Relaxed structures: amorphous In56Sn38Ge6 oxide

A learned potential made each cell by melting and quenching, and DFT then relaxed it at 0 K.

A cell of the glass, with its volume free (Ge2In20O62Sn14), relaxed in r2SCAN+rVV10:
98
Lattice="10.9765 0 0 0 10.9765 0 0 0 10.9765" pbc="T T T"
O 2.656 6.353 0.026
O 9.016 4.28 0.1
O 6.872 2.534 0.152
Sn 8.12 9.028 0.215
O 2.291 0.017 0.384
O 6.275 5.066 0.372
In 9.652 6.19 0.835
In 4.698 6.341 0.96
O 1.659 3.784 1.13
Ge 7.586 3.962 1.181
O 0.711 8.425 1.198
O 4.287 1.713 1.252
O 7.628 10.374 1.48
In 6.359 0.962 1.595
O 4.9 10.221 1.599
O 10.256 10.588 1.555
O 3.537 8.104 1.723
Sn 3.519 3.465 1.946
Sn 1.856 6.928 1.866
O 8.923 7.97 1.939
O 10.28 2.421 2.089
O 0.211 5.81 2.153
In 2.891 0.491 2.317
O 8.158 5.406 2.275
O 7.505 2.777 2.532
O 3.262 5.49 2.49
Ge 10.313 0.883 2.788
O 5.7 6.883 2.796
In 0.522 3.835 2.874
In 10.731 8.99 2.996
O 5.128 3.902 3.181
O 2.401 2.407 3.28
Sn 7.638 7.146 3.288
Sn 4.767 8.971 3.255
O 0.848 0.114 3.456
O 1.333 7.756 3.664
O 6.368 0.774 3.848
O 3.431 10.347 3.886
O 6.685 8.894 3.998
O 9.275 0.857 4.258
Sn 6.435 2.728 4.252
In 4.476 5.675 4.25
O 9.503 8.928 4.612
O 4.008 7.759 4.71
O 10.829 3.993 4.806
O 8.309 6.543 5.043
In 7.781 10.412 4.952
In 2.041 0.433 5.221
Sn 2.116 7.705 5.482
O 7.868 3.311 5.575
O 2.773 5.58 5.596
In 9.783 2.383 5.709
O 5.041 2.791 5.699
O 5.551 5.447 5.975
O 1.54 9.555 6.062
O 1.087 2.029 6.259
O 0.444 6.712 6.264
Sn 9.585 7.695 6.265
O 3.736 0.056 6.416
In 1.048 4.583 6.404
In 7.492 5.197 6.495
O 6.625 0.162 6.741
O 8.266 9.214 6.873
Sn 5.06 1.336 6.95
O 9.789 0.794 7.232
In 4.109 6.029 7.381
O 2.871 7.712 7.441
O 9.034 6.183 7.54
O 10.405 3.495 7.656
O 6.095 7.405 7.812
O 10.64 8.639 7.786
In 2.765 9.799 7.864
In 6.299 9.435 7.955
Sn 0.443 1.685 8.213
O 2.046 5.251 8.264
Sn 9.425 10.123 8.425
O 2.128 0.645 8.551
O 7.279 4.63 8.661
In 1.016 7.247 8.651
O 4.754 2.038 8.765
In 9.411 4.712 9.041
O 4.55 10.005 9.028
O 4.813 5.473 9.215
O 7.646 10.031 9.445
Sn 6.556 6.473 9.512
O 10.627 0.384 9.618
O 1.345 2.818 9.622
O 1.897 8.914 9.718
In 5.683 3.578 9.785
O 0.057 5.816 10.003
In 3.108 1.639 10.114
Sn 1.881 4.634 10.25
O 9.905 9.012 10.262
O 8.218 7.093 10.419
O 3.731 3.69 10.761
O 5.66 7.857 10.785
In 3.977 9.258 10.889
Sn 0.55 10.009 10.893

A cell of the glass, with its volume free (Ge2In20O62Sn14), relaxed in r2SCAN+rVV10:
98
Lattice="10.9169 0 0 0 10.9169 0 0 0 10.9169" pbc="T T T"
O 4.416 0.932 0.204
O 7.439 5.868 0.36
O 7.292 1.187 0.671
In 3.49 4.428 0.842
O 9.9 6.237 0.765
O 5.745 9.369 0.799
In 5.779 7.332 0.878
O 9.823 9.815 1.094
In 7.703 10.087 1.051
O 10.708 1.784 1.252
In 5.645 1.803 1.757
O 4.295 6.176 1.756
O 1.32 7.988 1.803
O 1.894 5.118 1.991
Sn 8.606 5.696 2.154
O 4.547 3.41 2.568
O 6.827 6.77 2.63
Sn 10.668 8.962 2.609
Ge 0.615 1.369 2.701
O 7.42 4.205 2.723
O 1.951 2.533 2.818
O 1.235 10.634 2.779
Sn 2.712 6.798 2.891
O 7.306 9.73 3.041
O 9.399 7.36 3.193
O 7.021 1.72 3.43
O 9.962 4.524 3.364
O 4.651 0.502 3.517
Sn 1.006 4.27 3.561
O 3.693 8.396 3.556
In 5.67 5.017 3.664
In 8.637 2.893 3.929
O 10.604 1.946 4.177
In 3.672 2.302 4.241
O 1.201 6.223 4.227
In 7.376 8.014 4.172
In 2.874 10.182 4.217
Sn 6.57 0.081 4.442
O 3.787 5.805 4.416
O 10.884 9.092 4.54
In 10.443 6.94 5.103
O 8.496 0 5.18
O 6.285 6.437 5.216
O 2.523 0.967 5.348
O 1.869 3.588 5.262
O 4.971 3.492 5.441
In 4.443 7.71 5.546
O 6.022 9.219 5.468
O 7.819 3.867 5.581
O 8.616 7.769 5.807
O 2.997 9.155 6.056
Sn 9.715 9.722 6.145
O 6.029 0.876 6.242
In 0.849 1.867 6.164
In 3.418 4.747 6.299
Sn 6.507 2.797 6.729
O 9.888 5.501 6.75
In 7.722 5.913 6.656
O 0.096 8.186 6.852
O 0.28 10.913 6.903
O 4.237 6.442 7.182
O 1.678 5.402 7.342
In 6.466 9.984 7.428
O 8.279 2.206 7.676
O 6.401 4.618 7.724
In 1.976 9.864 7.688
O 8.531 9.636 7.753
O 3.296 3.264 7.953
Sn 0.271 6.635 8.06
O 0.42 2.613 8.188
In 9.464 3.841 8.283
O 4.941 8.839 8.446
O 5.834 2.181 8.608
O 1.945 7.869 8.662
O 3.403 0.207 8.819
Sn 1.731 4.127 8.932
O 8.291 6.021 8.855
Sn 3.826 7.115 8.996
O 10.875 5.024 9.345
O 6.604 10.702 9.387
Sn 4.024 2.081 9.453
In 9.571 9.671 9.53
Sn 7.587 1.575 9.59
Sn 6.562 4.781 9.733
O 10.425 7.701 9.654
O 0.829 10.22 9.718
O 9.418 0.783 9.807
O 5.441 6.439 9.909
O 8.107 3.499 9.999
O 2.8 5.524 9.989
Sn 4.722 10.054 10.12
In 0.463 1.346 10.244
O 2.205 2.72 10.402
Ge 8.858 6.823 10.369
O 8.069 8.423 10.532
O 5.076 3.599 10.647
In 1.413 8.42 10.69
O 3.513 8.437 10.671

A cell of the glass, with its volume free (Ge2In22O65Sn14), relaxed in r2SCAN+rVV10:
103
Lattice="10.9654 0 0 0 10.9654 0 0 0 10.9654" pbc="T T T"
O 6.307 2.351 0.045
In 0.809 8.803 0.02
O 5.34 9.346 0.049
Sn 4.443 3.196 0.051
O 2.764 8.087 0.138
Sn 10.19 0.973 0.442
O 10.32 7.23 0.425
O 0.539 2.443 0.569
O 7.625 7.312 0.661
Sn 2.245 1.117 0.97
O 8.683 2.061 1.004
O 5.176 6.866 1.125
O 4.332 1.305 1.151
In 8.851 8.817 1.229
In 3.251 5.97 1.332
O 1.268 5.045 1.671
In 4.212 8.802 1.734
O 7.59 10.507 1.69
O 0.527 0.287 1.835
O 7.841 4.442 1.81
O 4.632 4.265 1.866
O 0.528 8.602 2.133
In 7.038 6.263 2.349
In 10.8 6.497 2.312
O 2.951 10.457 2.265
O 2.452 2.479 2.552
In 8.914 2.867 2.906
O 3.082 7.425 2.917
O 8.901 7.495 2.86
O 5.501 9.535 3.215
Sn 1.257 10.02 3.335
In 4.01 1.274 3.411
O 10.187 4.649 3.354
Ge 7.071 10.611 3.403
Sn 1.154 3.723 3.468
O 10.794 2.199 3.798
In 4.674 4.612 3.921
O 8.458 0.946 4.033
O 6.04 1.041 3.991
O 5.911 6.275 4.026
O 2.588 5.065 4.099
O 10.46 9.988 4.348
O 0.209 7.037 4.354
O 7.655 9.271 4.477
O 2.25 0.512 4.585
O 7.806 3.667 4.558
Sn 2.236 6.989 4.714
Sn 9.443 8.224 4.681
O 4.234 2.85 4.844
In 5.656 8.296 4.894
O 1.934 9.009 5.116
O 8.56 6.363 5.24
In 10.32 0.86 5.36
Sn 9.524 4.569 5.367
Sn 7.315 1.913 5.523
O 0.56 4.157 5.574
O 4.026 7.224 5.651
O 4.924 10.273 5.976
Sn 2.982 10.473 6.18
O 9.3 2.526 6.331
O 7.692 0.319 6.696
O 1.569 6.781 6.68
O 9.534 8.458 6.695
O 6.121 2.801 6.839
In 3.996 2.79 6.934
O 6.433 8.318 6.876
In 7.89 6.857 7.118
In 0.678 8.611 7.142
O 2.775 1.204 7.224
O 3.12 4.664 7.16
O 0.128 10.864 7.164
Sn 1.124 4.947 7.364
O 9.775 5.123 7.393
O 6.217 5.421 7.39
In 4.269 6.351 7.469
Sn 6.276 10.215 7.579
O 2.564 9.358 7.796
In 9.707 3.076 8.363
O 0.848 3.169 8.388
Ge 6.307 3.925 8.36
In 9.472 10.176 8.586
In 1.404 1.11 8.753
O 7.736 3.054 8.925
O 4.776 3.262 8.907
O 4.936 10.933 8.883
O 4.753 7.53 9.039
O 10.797 8.5 9.04
O 7.973 7.125 9.115
O 0.903 5.751 9.214
O 7.515 10.224 9.243
O 10.175 1.175 9.352
In 9.894 6.414 9.567
In 3.663 9.348 9.608
O 6.403 4.971 10.104
O 9.65 4.351 10.236
O 2.717 2.237 10.271
Sn 6.208 7.062 10.306
O 1.855 10.677 10.337
In 1.24 4.109 10.526
O 3.251 4.813 10.587
In 6.19 0.256 10.806
Sn 7.846 3.697 10.942
O 9.858 10.047 10.91
